Relaxed structures: amorphous SiO2/HfO2 with an oxide layer of 50% Li and 50% Tm

Each slab has the added oxide between SiO2 below and HfO2 above. Learned potentials melted, quenched and relaxed it. DFT then relaxed only its middle, for up to 12 steps.

A slab (Hf24Li4O104Si24Tm4), relaxed in r2SCAN:
160
Lattice="10.5 0 0 0 10.5 0 0 0 28" pbc="T T F"
O 0.84 8.941 5.031
O 9.098 7.178 5.273
O 5.346 7.885 5.35
O 3.725 9.862 5.294
O 8.989 4.465 5.535
O 6.382 10.398 5.484
O 1.665 0.791 5.597
O 8.192 1.866 5.69
O 4.191 5.452 5.726
Si 2.143 9.735 5.735
O 2.261 3.598 5.762
O 6.791 5.821 5.75
Si 9.937 8.491 5.81
Si 5.168 9.394 5.917
O 8.937 9.77 5.899
Si 8.383 5.905 6.02
Si 5.375 6.476 6.148
Si 7.77 0.373 6.198
Si 1.586 2.216 6.36
Si 9.028 3.075 6.387
O 0.037 2.566 6.566
Si 2.922 4.879 6.554
O 1.899 6.135 6.793
O 2.336 8.826 7.096
O 10.449 7.977 7.264
O 5.347 9.317 7.546
O 8.534 5.994 7.645
Si 1.474 7.513 7.572
O 2.355 1.893 7.746
O 5.153 6.781 7.745
O 7.542 0.557 7.794
O 8.458 3.424 7.885
O 3.437 4.273 7.984
Si 5.214 8.133 8.661
Si 2.932 2.97 8.8
Si 8.52 4.809 8.755
Li 9.689 8.793 8.977
O 1.444 7.69 9.237
Si 7.768 0.589 9.409
O 1.525 3.532 9.392
O 9.947 5.076 9.549
O 3.865 8.268 9.5
O 9.168 10.37 9.606
O 6.389 7.946 9.746
O 3.87 2.231 9.788
O 7.397 4.706 9.899
O 7.553 2.09 9.979
Li 4.622 0.661 10.122
O 6.473 10.392 10.195
Si 0.365 3.954 10.367
Si 2.538 8.434 10.371
O 2.473 10.028 10.721
Li 10.253 0.824 10.767
Si 7.125 3.38 10.816
Li 0.83 6.567 10.814
O 9.961 2.824 10.963
Si 6.408 8.962 11.055
O 5.557 3.404 11.173
O 1.138 4.891 11.51
O 2.116 7.654 11.688
O 7.771 8.681 11.863
O 5.101 9.015 11.969
Si 2.505 0.446 12.108
O 1.302 1.429 12.063
O 4.042 1.163 12.197
Si 4.588 2.74 12.269
O 7.822 3.451 12.302
O 9.176 0.336 12.385
O 3.349 3.711 12.545
Si 1.972 4.471 12.877
Tm 9.997 2.149 13.063
Si 8.287 9.7 13.078
O 2.565 10.095 13.518
O 5.611 2.585 13.565
Si 7.101 3.228 13.776
O 0.929 3.656 13.787
O 2.202 5.773 13.79
Tm 2.335 7.883 13.917
Tm 4.955 10.059 13.888
O 6.992 10.252 13.87
O 9.163 8.825 14.115
O 8.207 2.279 14.452
O 6.968 4.664 14.473
O 0.204 1.018 14.972
O 4.118 8.311 15.013
Tm 0.478 5.282 15.27
O 9 6.235 15.259
O 0.826 7.533 15.356
O 4.166 0.768 15.614
Si 7.51 5.642 15.646
Hf 2.056 0.777 15.71
O 6.551 6.91 15.854
Hf 9.558 8.184 15.905
O 10.017 3.472 16.109
Hf 9.07 1.462 16.161
Hf 4.857 7.555 16.695
O 1.71 9.771 16.803
O 8.858 9.963 16.841
O 7.164 1.884 16.878
O 7.617 4.869 17.044
O 1.906 2.234 17.09
O 3.849 5.869 17.057
O 6.048 9.36 17.226
Hf 5.382 0.895 17.261
O 1.027 5.42 17.296
O 8.83 7.553 17.795
Hf 0.289 3.553 17.926
O 9.51 1.894 18.093
O 4.757 2.594 18.07
O 3.715 7.968 18.343
O 3.893 0.268 18.501
Hf 2.526 6.076 18.526
Hf 7.614 9.225 18.459
Hf 7.71 2.635 18.745
Hf 2.348 9.405 18.718
Hf 3.017 2.14 18.835
Hf 7.982 5.864 18.754
O 9.302 4.308 19.016
O 6.877 0.669 19.129
O 1.925 4.035 19.187
O 6.731 7.537 19.194
O 1.354 7.643 19.2
O 1.508 0.705 19.302
O 6.689 4.265 19.297
O 2.702 2.397 20.869
O 7.95 2.408 20.861
O 2.704 5.903 20.868
O 7.953 5.894 20.86
O 2.7 9.399 20.868
O 7.948 9.396 20.86
O 0.176 2.402 21.055
O 5.424 2.402 21.055
O 0.179 5.902 21.06
O 5.427 5.9 21.053
O 0.174 9.402 21.055
O 5.423 9.402 21.056
Hf 6.54 0.651 21.344
Hf 6.547 4.151 21.346
Hf 6.542 7.651 21.343
Hf 1.293 0.651 21.351
Hf 1.296 4.151 21.351
Hf 1.295 7.652 21.353
Hf 9.208 2.401 22.445
Hf 3.964 5.899 22.449
Hf 9.208 5.898 22.447
Hf 9.207 9.399 22.444
Hf 3.961 2.399 22.451
Hf 3.958 9.399 22.452
O 2.667 0.649 22.823
O 7.917 0.652 22.809
O 2.672 4.152 22.821
O 7.92 4.153 22.822
O 7.918 7.648 22.813
O 2.67 7.652 22.824
O 5.11 0.651 22.876
O 10.357 0.65 22.873
O 10.361 4.149 22.875
O 5.114 4.15 22.874
O 5.112 7.649 22.872
O 10.358 7.652 22.876

A slab (Hf24Li4O104Si24Tm4), relaxed in r2SCAN:
160
Lattice="10.5 0 0 0 10.5 0 0 0 28" pbc="T T F"
O 9.739 0.756 5.001
O 1.187 9.284 5.131
O 9.006 8.667 5.329
O 8.738 3.546 5.428
O 8.251 6.157 5.413
Si 10.173 9.781 5.587
O 3.973 8.956 5.73
O 6.047 0.08 5.846
O 2.245 6.961 5.788
Si 9.345 2.083 5.912
O 5.645 2.652 5.938
O 3.972 4.904 5.937
O 6.487 8.022 5.999
Si 2.411 8.58 6.003
Si 8.047 7.609 6.126
Si 8.325 4.835 6.35
Si 5.438 9.182 6.405
O 3.032 2.526 6.456
Si 6.451 1.424 6.65
O 0.265 2.458 6.578
Si 4.377 3.445 6.569
Si 2.793 5.747 6.716
O 8.058 1.578 6.772
Si 1.647 2.975 7.21
O 1.712 4.614 7.188
O 6.914 4.845 7.196
O 10.213 9.863 7.208
O 9.506 5.06 7.462
O 2.159 9.079 7.539
O 8.411 7.379 7.735
O 3.34 6.514 8.029
O 5.422 9.258 8.049
O 4.755 3.789 8.13
O 0.404 7.352 8.132
O 5.941 1.275 8.183
Si 0.667 8.96 8.152
Si 9.608 6.411 8.361
O 1.731 2.239 8.639
Si 6.05 4.673 8.577
Si 6.085 10.359 9.079
O 5.582 6.048 9.177
O 7.761 10.278 9.385
Si 4.036 6.396 9.493
Li 3.43 3.146 9.581
O 7.017 3.875 9.607
O 10.472 9.281 9.642
O 9.717 3.607 9.744
O 10.241 1.214 9.821
Si 0.513 2.621 9.828
O 9.349 6.292 9.909
Si 9.293 10.405 10.04
O 3.41 5.027 10.188
O 5.069 10.218 10.331
O 4.012 7.704 10.365
Si 8.301 3.69 10.602
O 1.541 3.36 10.854
O 7.19 7.305 11.156
O 1.354 6.12 11.338
Si 8.53 6.477 11.321
Si 4.178 9.084 11.292
O 8.122 2.302 11.385
Si 2.251 4.817 11.384
O 2.625 9.411 11.596
O 8.328 4.878 11.696
O 9.082 10.363 11.65
Tm 0.975 8.025 12.063
Si 8.178 1.076 12.442
O 9.416 7.307 12.403
O 5.08 8.91 12.604
O 6.815 0.339 12.661
O 2.954 4.492 12.757
Tm 7.245 8.671 12.767
Li 5.107 0.436 13.395
O 8.813 1.532 13.845
O 1.05 7.408 14.072
O 5.484 2.788 14.236
O 9.103 9.398 14.22
Tm 4.28 4.717 14.386
Li 0.992 5.199 14.384
O 7.476 7.313 14.421
O 4.464 6.874 14.675
Li 7.336 3.346 14.828
Si 9.252 0.347 14.974
Hf 9.622 7.434 14.966
O 3.317 1.663 15.106
O 0.3 0.695 15.195
O 9.831 5.465 15.37
Si 4.877 1.962 15.479
O 2.526 5.106 15.514
O 5.593 0.525 15.597
Tm 2.638 7.462 15.601
O 6.129 5.057 15.657
Hf 6.105 7.058 15.835
O 8.291 0.39 16.267
Hf 1.934 0.797 16.259
O 2.267 9.39 16.467
O 8.091 3.377 16.607
O 0.136 7.947 16.577
O 4.915 2.947 16.829
O 5.062 8.627 16.81
O 1.069 3.055 16.939
O 7.706 8.22 16.851
Hf 6.632 10.081 17.065
Hf 9.785 4.339 17.159
Hf 6.677 4.408 17.526
Hf 2.361 4.775 17.508
O 3.361 6.533 17.565
O 0.746 5.611 17.882
O 0.527 0.336 18.013
O 2.895 1.253 18.037
O 6.026 6.383 17.971
O 8.383 5.534 18.076
Hf 0.882 8.888 18.174
O 5.929 0.734 18.451
Hf 4.5 7.807 18.62
Hf 7.965 7.419 18.694
Hf 1.004 2.125 18.802
Hf 4.588 2.064 18.762
O 9.942 3.33 19.03
O 2.726 3.52 19.133
O 9.617 8.546 19.118
O 2.734 8.727 19.127
O 6.349 8.676 19.148
O 5.95 3.575 19.162
O 0.956 2.203 20.821
O 4.481 2.204 20.824
O 7.969 2.201 20.827
O 0.971 7.454 20.819
O 4.491 7.456 20.817
O 7.981 7.453 20.822
O 0.974 4.729 21.019
O 4.479 4.731 21.02
O 7.975 4.732 21.025
O 0.972 9.982 21.012
O 4.477 9.983 21.01
O 7.975 9.983 21.019
Hf 2.724 3.623 21.304
Hf 6.227 3.618 21.313
Hf 9.721 3.617 21.31
Hf 2.725 8.873 21.297
Hf 6.228 8.868 21.3
Hf 9.723 8.868 21.303
Hf 0.968 0.955 22.404
Hf 4.473 0.954 22.405
Hf 7.971 0.955 22.412
Hf 0.977 6.207 22.405
Hf 4.482 6.209 22.404
Hf 7.98 6.208 22.411
O 2.716 2.253 22.771
O 6.221 2.251 22.79
O 9.715 2.252 22.788
O 2.728 5.067 22.828
O 6.226 5.063 22.836
O 9.73 5.061 22.834
O 2.732 7.507 22.768
O 6.232 7.505 22.78
O 9.728 7.504 22.782
O 2.722 10.314 22.822
O 6.219 10.308 22.828
O 9.724 10.309 22.83

A slab (Hf24Li4O104Si24Tm4), relaxed in r2SCAN:
160
Lattice="10.5 0 0 0 10.5 0 0 0 28" pbc="T T F"
O 0.157 7.94 5.243
O 8.508 2.124 5.275
O 2.84 7.321 5.325
O 8 7.351 5.286
O 0.565 1.267 5.43
O 2.162 9.77 5.439
O 5.884 2.443 5.515
O 5.411 6.386 5.49
O 3.276 1.653 5.646
O 7.429 4.682 5.644
O 9.048 9.944 5.641
Si 1.643 8.293 5.822
Si 9.534 1 5.908
Si 7.337 3.072 5.949
Si 9.2 8.319 5.892
Si 6.974 6.236 5.962
Si 1.981 0.748 6.055
Si 3.934 6.487 6.185
O 3.195 5.057 6.41
Si 4.66 1.943 6.465
O 4.979 0.571 7.28
O 1.437 8.235 7.419
O 9.583 1.3 7.512
O 9.196 7.953 7.495
O 7.467 2.858 7.557
O 4.41 3.12 7.554
O 7.012 6.582 7.563
O 4.149 7.168 7.626
O 1.915 0.639 7.7
Si 3.121 4.091 7.698
O 1.792 3.168 7.83
O 7.395 0.229 8.127
Si 8.22 1.629 8.315
Si 5.835 0.018 8.533
Si 8.152 7.243 8.523
O 5.585 8.969 8.608
Si 1.863 1.843 8.792
Si 4.313 8.052 8.938
Si 1.553 8.534 9.005
O 9.105 6.014 9.092
O 3.417 4.776 9.193
O 3.089 9.074 9.213
O 1.574 7.053 9.727
O 3.119 1.571 9.776
O 0.596 1.835 9.836
O 8.483 2.013 9.829
O 7.65 8.015 9.808
O 0.62 9.462 9.91
O 5.652 0.671 10.006
O 4.578 7.16 10.223
O 10.009 4.064 10.51
Si 9.823 2.5 10.587
Si 9.269 5.508 10.612
Si 3.791 4.922 10.768
Tm 6.437 7.106 11.232
Si 3.174 1.925 11.349
O 7.844 5.493 11.334
Si 1.384 6.759 11.297
O 3.64 3.419 11.451
O 10.36 6.304 11.534
Si 5.971 0.623 11.559
O 5.168 5.257 11.589
O 2.595 5.674 11.678
Tm 0.952 10.044 11.909
O 6.815 1.914 11.955
Li 6.697 4.187 12.002
O 9.494 2.027 12.129
O 4.378 0.919 12.159
O 1.881 1.521 12.159
O 6.508 9.715 12.192
O 1.634 7.952 12.359
Si 8.067 2.241 13.007
O 5.783 7.536 13.328
O 2.628 9.922 13.488
O 7.693 3.642 13.612
Tm 4.13 5.979 13.552
Si 6.259 9.033 13.743
O 10.456 9.622 13.738
Si 3.857 0.377 13.779
O 8.021 1.02 14.039
Li 1.667 2.026 13.978
O 5.134 10.064 14.285
Hf 1.707 8.326 14.531
O 3.455 1.65 14.607
O 4.536 4.329 14.607
Li 6.41 4.3 14.827
O 7.472 8.93 14.808
O 3.252 7.283 14.885
Hf 9.401 0.112 15.033
O 0.329 1.562 15.169
O 0.329 7.17 15.317
Tm 4.093 2.902 16.203
O 1.684 9.162 16.533
O 5.78 1.566 16.732
O 1.977 3.611 16.704
O 9.21 9.355 16.699
O 8.844 1.357 16.776
O 9.116 3.875 16.82
O 5.938 4.084 16.765
Hf 0.222 2.577 16.885
Hf 7.267 8.271 16.867
O 5.607 9.347 16.881
Hf 0.104 7.799 17.131
Li 4.274 7.85 17.228
Hf 7.333 2.644 17.334
O 6.115 6.79 17.357
O 8.774 6.854 17.446
O 3.498 1.059 17.785
O 3.62 6.154 17.898
Hf 5.347 0.197 18.224
O 0.479 1.062 18.176
O 0.633 6.197 18.193
Hf 2.205 4.867 18.312
Hf 5.416 5.235 18.3
Hf 2.128 10.219 18.261
Hf 9.057 0.07 18.417
Hf 9.272 5.149 18.354
O 7.533 9.133 18.723
O 7.308 1.251 18.782
O 0.318 3.769 18.811
O 3.917 3.781 18.79
O 7.408 4.145 18.829
O 0.281 9.09 18.833
O 3.807 9.179 18.82
O 2.114 5.059 20.455
O 5.611 5.066 20.453
O 9.112 5.06 20.45
O 2.114 10.308 20.454
O 5.612 10.315 20.451
O 9.109 10.311 20.451
O 2.111 2.53 20.647
O 5.611 2.538 20.645
O 9.112 2.533 20.647
O 2.111 7.78 20.648
O 9.112 7.783 20.642
O 5.611 7.788 20.651
Hf 0.363 3.647 20.936
Hf 3.861 3.651 20.936
Hf 7.362 3.652 20.934
Hf 0.362 8.897 20.933
Hf 3.86 8.9 20.938
Hf 7.362 8.902 20.934
Hf 2.111 1.061 22.038
Hf 5.611 1.065 22.035
Hf 9.11 1.062 22.036
Hf 2.111 6.311 22.04
Hf 5.611 6.314 22.039
Hf 9.111 6.313 22.034
O 0.361 5.017 22.408
O 3.862 5.019 22.411
O 7.362 5.019 22.407
O 0.36 10.267 22.405
O 3.863 10.269 22.411
O 7.362 10.27 22.409
O 0.361 2.209 22.466
O 3.861 2.21 22.462
O 7.36 2.212 22.46
O 0.358 7.46 22.462
O 3.859 7.46 22.466
O 7.364 7.462 22.461

A slab (Hf24Li4O104Si24Tm4), relaxed in r2SCAN:
160
Lattice="10.5 0 0 0 10.5 0 0 0 29" pbc="T T F"
O 2.934 7.616 5.433
O 2.021 5.082 5.587
O 2.283 10.496 5.801
O 10.009 3.853 5.952
O 4.697 5.555 5.992
Si 3.159 6.142 6.117
O 1.854 2.555 6.207
O 7.084 4.106 6.208
Si 2.674 8.983 6.315
Si 1.091 3.98 6.385
O 6.705 0.15 6.566
Si 2.622 1.268 6.785
O 4.266 1.364 6.773
Si 8.585 3.684 6.799
O 9.384 10.019 6.762
Si 6.032 5.204 6.881
O 4.204 9.258 6.893
O 8.49 2.088 7.142
O 6.965 6.523 7.135
O 1.292 8.655 7.147
Si 5.177 0.056 7.172
Si 8.154 0.487 7.293
O 9.471 7.399 7.365
Si 10.236 8.835 7.558
O 2.877 6.383 7.704
O 1.141 4.42 7.952
O 8.774 4.814 7.979
Si 8.352 6.4 7.997
O 2.164 1.002 8.345
O 5.543 4.683 8.355
O 5.476 10.496 8.735
Si 2.068 5.465 8.768
O 8.065 0.122 8.871
O 10.206 9.215 9.139
O 3.922 2.626 9.165
Si 4.606 4.057 9.497
O 8.089 6.83 9.545
Si 2.826 1.58 9.693
O 3.262 4.92 9.731
O 1.205 6.363 9.817
Si 9.083 10.022 9.961
Si 5.157 0.014 10.317
O 3.6 0.449 10.514
O 9.683 0.909 10.61
O 1.599 2.09 10.628
O 5.652 3.839 10.677
O 6.14 1.147 10.943
O 8.505 8.979 11.036
Si 8.371 7.313 11.093
O 5.209 9.067 11.059
Li 8.83 2.488 11.35
Si 0.904 6.463 11.424
Si 0.538 1.223 11.477
O 9.798 6.62 11.535
Si 6.082 2.627 11.673
O 1.055 10.284 11.886
O 7.335 6.936 12.226
O 7.473 2.966 12.34
O 1.469 5.253 12.312
O 1.528 7.749 12.272
O 10.463 2.166 12.649
Si 4.713 8.596 12.56
O 4.842 2.569 12.69
Si 1.704 9.226 12.899
O 3.325 9.524 12.891
O 4.335 7.09 12.962
Li 10.385 4.787 13.315
O 5.748 9.156 13.668
Li 7.588 3.972 13.939
Tm 2.476 6.01 14.115
Si 9.883 2.037 14.219
Tm 6.624 7.125 14.226
Li 7.031 0.066 14.332
Si 4.93 2.574 14.307
O 8.955 0.732 14.41
O 1.259 9.482 14.412
O 9.391 3.532 14.477
O 3.327 2.439 14.609
O 5.542 1.156 14.804
O 5.774 3.825 14.845
O 0.468 5.777 14.792
Tm 3.772 0.028 14.851
O 0.613 1.661 15.236
O 7.797 5.571 15.228
O 5.022 6.382 15.606
O 9.02 8.623 15.806
Hf 10.184 10.131 15.842
O 2.729 4.761 15.859
O 3.756 8.726 16
Hf 9.644 5.064 16.097
Hf 2.073 2.807 16.191
O 6.431 8.435 16.243
Si 4.995 7.748 16.484
O 3.034 0.942 16.657
Hf 6.43 4.574 16.67
O 8.217 3.698 17.143
O 0.475 3.783 17.239
O 8.996 0.464 17.358
O 5.963 2.479 17.36
O 0.982 9.901 17.416
O 9.673 6.471 17.491
O 1.835 7.046 17.607
Hf 8.168 7.999 17.599
O 7.076 6.28 17.672
Hf 3.058 5.373 17.786
O 3.058 3.215 17.884
Hf 2.692 8.965 17.883
O 4.383 7.396 17.981
Hf 4.31 1.64 18.09
Hf 7.85 1.891 18.092
O 4.977 4.921 18.075
O 4.199 10.154 18.709
O 9.677 8.51 19.016
O 6.843 8.45 19.062
Hf 0.354 6.892 19.197
Hf 0.254 3.576 19.348
Hf 5.884 6.572 19.288
Tm 10.444 0.062 19.389
O 1.836 5.139 19.433
O 6.814 0.983 19.524
O 1.412 1.818 19.62
O 9.246 2.115 19.574
O 2.068 8.48 19.691
O 6.85 4.678 19.896
O 9.708 5.244 19.862
O 4.335 1.866 20.05
O 4.351 5.765 20.591
Hf 5.251 10.461 20.596
Hf 5.334 3.698 20.872
O 6.786 6.992 21.06
O 4.723 8.512 21.194
O 1.196 10.32 21.192
O 0.831 3.676 21.317
O 1.05 6.936 21.332
O 9.207 10.296 21.316
Hf 2.408 1.684 21.454
Hf 8.013 1.541 21.606
O 3.456 3.502 21.607
Hf 2.35 5.297 21.632
Hf 8.046 5.364 21.572
O 9.093 7.154 21.57
Hf 2.639 8.721 21.641
O 8.702 3.46 21.811
O 3.634 0.145 21.879
O 6.237 2.334 21.863
Hf 7.709 8.664 21.977
O 6.706 10.457 21.975
O 6.137 4.877 22.352
Hf 5.264 6.741 22.43
O 3.268 6.887 22.692
Hf 0.014 10.394 22.905
Hf 10.338 3.509 23.012
Hf 10.453 7.047 23.031
O 1.227 1.726 23.117
O 9.222 1.544 23.299
O 1.219 5.151 23.34
O 1.307 8.772 23.271
O 9.243 5.335 23.352
O 6.539 7.867 23.382
O 9.28 8.804 23.456

A slab (Hf24Li4O104Si24Tm4), relaxed in r2SCAN:
160
Lattice="10.5 0 0 0 10.5 0 0 0 29" pbc="T T F"
O 0.076 7.246 5.473
O 2.615 6.814 5.649
O 7.717 6.801 6.003
O 5.443 2.107 6.14
O 3.907 4.44 6.054
O 1.752 9.341 6.115
O 6.523 4.466 6.191
Si 1.427 7.761 6.225
O 3.986 0.092 6.3
O 5.176 6.732 6.292
Si 9.23 7.217 6.403
Si 3.738 6.014 6.482
O 6.92 10.473 6.486
Si 5.208 3.607 6.617
O 9.103 8.836 6.588
Si 5.449 0.635 6.819
Si 6.545 5.991 6.759
Si 2.524 10.424 7.047
O 1.488 1.186 7.273
Si 8.323 10.082 7.256
O 9.539 5.99 7.447
O 9.348 0.839 7.458
O 10.342 3.313 7.487
O 1.266 7.563 7.842
Si 0.108 1.765 7.967
O 3.376 6.123 8.067
O 5.057 3.62 8.233
Si 10.142 4.735 8.267
O 5.37 0.556 8.439
O 6.45 5.825 8.409
O 2.964 9.984 8.566
O 7.96 9.428 8.683
Si 2.001 6.512 8.838
O 1.083 5.178 8.878
Si 5.653 4.68 9.297
Si 4.172 0.146 9.444
O 0.698 2.001 9.493
O 9.234 4.428 9.572
O 3.418 1.506 9.997
O 10.393 9.262 10.015
Li 6.272 8.739 10.107
Si 8.777 9.519 10.114
O 6.78 4.018 10.215
O 2.095 7.403 10.168
O 4.52 5.068 10.373
O 4.678 9.512 10.449
Si 2.009 2.169 10.499
O 8.375 0.467 10.653
Si 8.241 4.249 10.836
Si 0.918 8.302 10.88
O 8.12 8.251 10.944
O 2.396 3.688 10.999
Li 3.598 8.126 11.39
O 10.456 7.215 11.565
O 8.434 2.896 11.706
Si 3.568 4.643 11.661
O 8.316 5.648 11.71
O 1.477 1.348 11.781
O 1.879 9.199 11.82
O 6.226 1.255 12.046
Si 7.885 1.362 11.968
Si 8.876 7.154 11.999
O 3.293 6.082 12.321
Si 2.07 0.128 12.647
O 3.655 0.403 12.792
O 4.257 3.812 12.936
Si 5.226 0.633 13.183
O 8.517 0.687 13.233
O 8.787 7.729 13.475
O 5.78 9.716 13.695
O 1.128 0.02 13.925
Tm 4.257 6.106 14.281
Tm 9.586 9.796 14.322
O 5.156 1.724 14.418
Si 4.428 3.194 14.492
O 6.175 7.24 14.608
O 3.867 8.171 14.827
Si 5.403 8.658 14.908
O 2.963 2.966 15.181
O 5.316 4.328 15.25
Tm 8.152 6.945 15.532
O 2.738 5.709 15.61
Tm 1.25 1.472 15.692
O 9.355 5.297 15.727
O 9.815 0.646 15.862
O 9.235 8.661 16.12
O 2.693 0.033 16.2
Li 2.715 7.514 16.207
Li 4.353 1.008 16.255
O 5.911 9.34 16.274
O 0.816 3.29 16.888
Hf 2.698 4.319 16.984
O 4.488 2.948 17.319
Hf 9.817 4.543 17.416
O 7.24 6.203 17.41
O 7.916 3.563 17.566
Hf 6.037 4.365 17.614
Hf 9.561 10.115 17.616
O 7.798 0.805 17.713
O 1.057 5.673 17.735
O 0.872 0.83 17.798
O 4.307 5.51 17.766
Hf 2.478 9.993 18.047
O 4.431 0.338 18.06
O 3.013 8.041 18.161
Hf 6.324 9.939 18.181
O 0.609 8.862 18.391
O 8.144 8.888 18.546
O 2.581 3.194 19.01
Hf 0.934 7.036 19.146
Hf 4.348 2.037 19.201
Hf 7.944 2.176 19.201
Hf 4.317 6.876 19.219
Hf 7.614 7.095 19.183
O 5.788 8.283 19.168
Hf 0.862 2.151 19.31
O 6.065 3.203 19.285
O 9.752 3.326 19.256
O 9.533 6.239 19.428
O 9.574 0.764 19.675
O 6.081 5.8 19.723
O 2.56 0.686 19.759
O 6.194 0.745 19.775
O 2.565 6.06 19.84
O 0.834 1.907 21.378
O 4.325 1.907 21.378
O 7.831 1.902 21.376
O 7.831 7.149 21.357
O 0.837 7.154 21.359
O 4.321 7.155 21.36
O 0.833 4.625 21.571
O 4.333 4.626 21.571
O 7.832 4.62 21.562
O 0.835 9.879 21.561
O 4.331 9.88 21.561
O 7.833 9.875 21.555
Hf 2.582 5.742 21.85
Hf 6.083 5.737 21.845
Hf 9.583 5.736 21.845
Hf 2.583 0.498 21.858
Hf 6.083 0.493 21.853
Hf 9.584 0.492 21.854
Hf 0.835 8.402 22.946
Hf 4.331 8.404 22.946
Hf 7.833 8.401 22.941
Hf 0.832 3.155 22.965
Hf 4.332 3.156 22.965
Hf 7.832 3.153 22.961
O 2.582 1.86 23.341
O 6.083 1.857 23.331
O 9.582 1.855 23.333
O 2.581 7.11 23.324
O 6.081 7.108 23.311
O 9.584 7.105 23.313
O 2.583 4.305 23.384
O 6.086 4.302 23.384
O 9.579 4.301 23.383
O 6.085 9.548 23.373
O 9.581 9.546 23.371
O 2.583 9.552 23.378

A slab (Hf24Li4O104Si24Tm4), relaxed in r2SCAN:
160
Lattice="10.5 0 0 0 10.5 0 0 0 28" pbc="T T F"
O 3.533 9.895 5.047
O 1.272 0.677 5.136
O 3.287 2.171 5.103
O 3.229 7.18 5.396
O 9.991 2.781 5.49
Si 2.821 0.724 5.65
O 2.45 4.68 5.613
O 9.232 0.253 5.839
O 5.011 3.895 5.79
Si 0.002 1.269 5.897
O 7.404 2.807 5.946
Si 3.462 3.5 6.009
Si 3.416 8.642 6.077
Si 2.376 6.126 6.308
Si 8.826 3.444 6.418
O 8.62 5.064 6.516
O 0.836 6.633 6.47
Si 6.089 3.212 6.794
O 1.993 8.897 6.873
O 4.726 8.61 7.01
O 7.237 9.408 6.964
Si 8.752 9.887 7.138
O 6.768 6.92 7.21
O 3.221 0.674 7.256
O 9.786 8.64 7.311
Si 0.744 7.982 7.4
O 0.48 1.343 7.456
O 5.498 1.942 7.616
O 3.233 3.182 7.609
Si 7.53 5.58 7.632
Si 6.188 8.374 7.628
O 6.457 4.384 7.845
O 3.021 6.167 7.822
O 9.069 2.975 7.959
Si 3.953 1.817 8.158
O 8.807 0.345 8.458
Si 9.789 1.639 8.517
O 8.341 5.769 8.978
O 1.086 7.627 8.961
O 6.154 8.534 9.225
Si 2.568 6.857 9.26
O 3.578 8.111 9.622
O 3.791 1.598 9.752
O 10.444 1.803 9.952
Si 4.958 8.593 10.301
Li 0.489 3.477 10.451
Si 8.541 5.476 10.549
O 2.184 5.953 10.485
Li 0.591 0.34 10.821
O 9.994 4.886 10.886
O 5.029 10.116 10.908
O 7.23 4.542 11.016
Si 4.473 1.128 11.163
O 8.694 6.955 11.168
Tm 0.374 6.91 11.344
O 5.669 2.217 11.494
O 5.354 7.558 11.491
O 0.366 9.283 11.879
Si 6.811 3.308 11.959
Li 7.375 7.668 12.087
O 8.156 2.487 12.305
O 3.401 0.978 12.383
O 2.971 7.713 12.756
Si 4.558 7.516 12.959
O 8.413 9.106 12.996
Si 9.927 9.743 13.091
O 9.825 0.856 13.289
O 6.298 3.948 13.404
O 0.178 6.912 13.498
O 4.949 6.09 13.646
Si 8.829 2.054 13.718
O 7.519 6.52 13.735
O 5.239 8.709 13.754
Tm 6.705 10.08 14.018
Si 3.409 0.749 14.055
Si 6.358 5.48 14.126
Hf 1.754 7.875 14.339
O 5.011 0.939 14.423
O 9.702 3.235 14.398
O 10.434 9.139 14.545
O 2.724 9.87 14.641
O 7.581 1.638 14.684
O 2.733 2.072 14.723
Hf 9.046 7.547 14.688
O 2.54 6.191 14.98
Tm 5.78 2.705 15.414
O 9.325 5.652 15.498
O 7.619 8.937 15.463
Si 9.966 4.18 15.667
O 6.497 4.954 15.668
O 0.97 4.078 16.271
O 1.352 7.761 16.578
Hf 2.285 2.387 16.654
O 1.085 0.782 16.771
O 3.719 4.093 16.884
Hf 2.691 6.055 16.878
O 9.242 7.66 16.896
O 3.726 0.928 16.999
O 9.095 3.807 17.021
O 3.904 7.705 16.977
Tm 2.512 9.593 17.042
O 8.835 0.564 17.277
Hf 7.925 5.741 17.296
Hf 7.971 9.284 17.405
O 6.056 2.253 17.491
Li 8.018 2.299 17.721
O 6.81 7.327 17.752
O 6.213 9.733 18.199
O 6.817 4.628 18.395
O 1.227 5.839 18.376
Hf 0.13 7.658 18.433
Hf 10.436 0.713 18.472
Hf 4.987 0.806 18.515
O 1.255 2.551 18.52
Hf 4.98 4.107 18.541
Hf 5.079 7.867 18.541
Hf 0.007 4.072 18.628
O 1.081 9.429 18.629
O 9.206 5.893 18.936
O 4.127 5.955 18.914
O 3.849 9.511 18.992
O 9.259 2.433 19.143
O 3.976 2.464 19.142
O 9.144 9.216 19.072
O 5.124 0.677 20.682
O 10.375 0.668 20.697
O 5.125 4.175 20.683
O 10.377 4.169 20.699
O 5.126 7.676 20.679
O 10.377 7.671 20.7
O 2.597 0.672 20.878
O 7.849 0.681 20.889
O 2.599 4.175 20.881
O 7.851 4.178 20.888
O 2.596 7.674 20.876
O 7.853 7.679 20.888
Hf 3.716 2.424 21.164
Hf 8.967 2.427 21.183
Hf 3.715 5.926 21.163
Hf 8.968 5.927 21.184
Hf 3.715 9.424 21.161
Hf 8.967 9.43 21.182
Hf 1.135 0.67 22.276
Hf 6.376 0.68 22.271
Hf 1.137 4.171 22.278
Hf 6.377 4.178 22.271
Hf 1.135 7.672 22.278
Hf 6.377 7.679 22.268
O 5.086 2.431 22.639
O 5.085 5.932 22.637
O 5.085 9.429 22.635
O 2.287 2.421 22.695
O 7.527 2.431 22.706
O 10.345 2.421 22.652
O 2.283 5.926 22.696
O 7.525 5.929 22.701
O 10.34 5.92 22.656
O 2.284 9.419 22.696
O 7.525 9.431 22.701
O 10.34 9.428 22.655
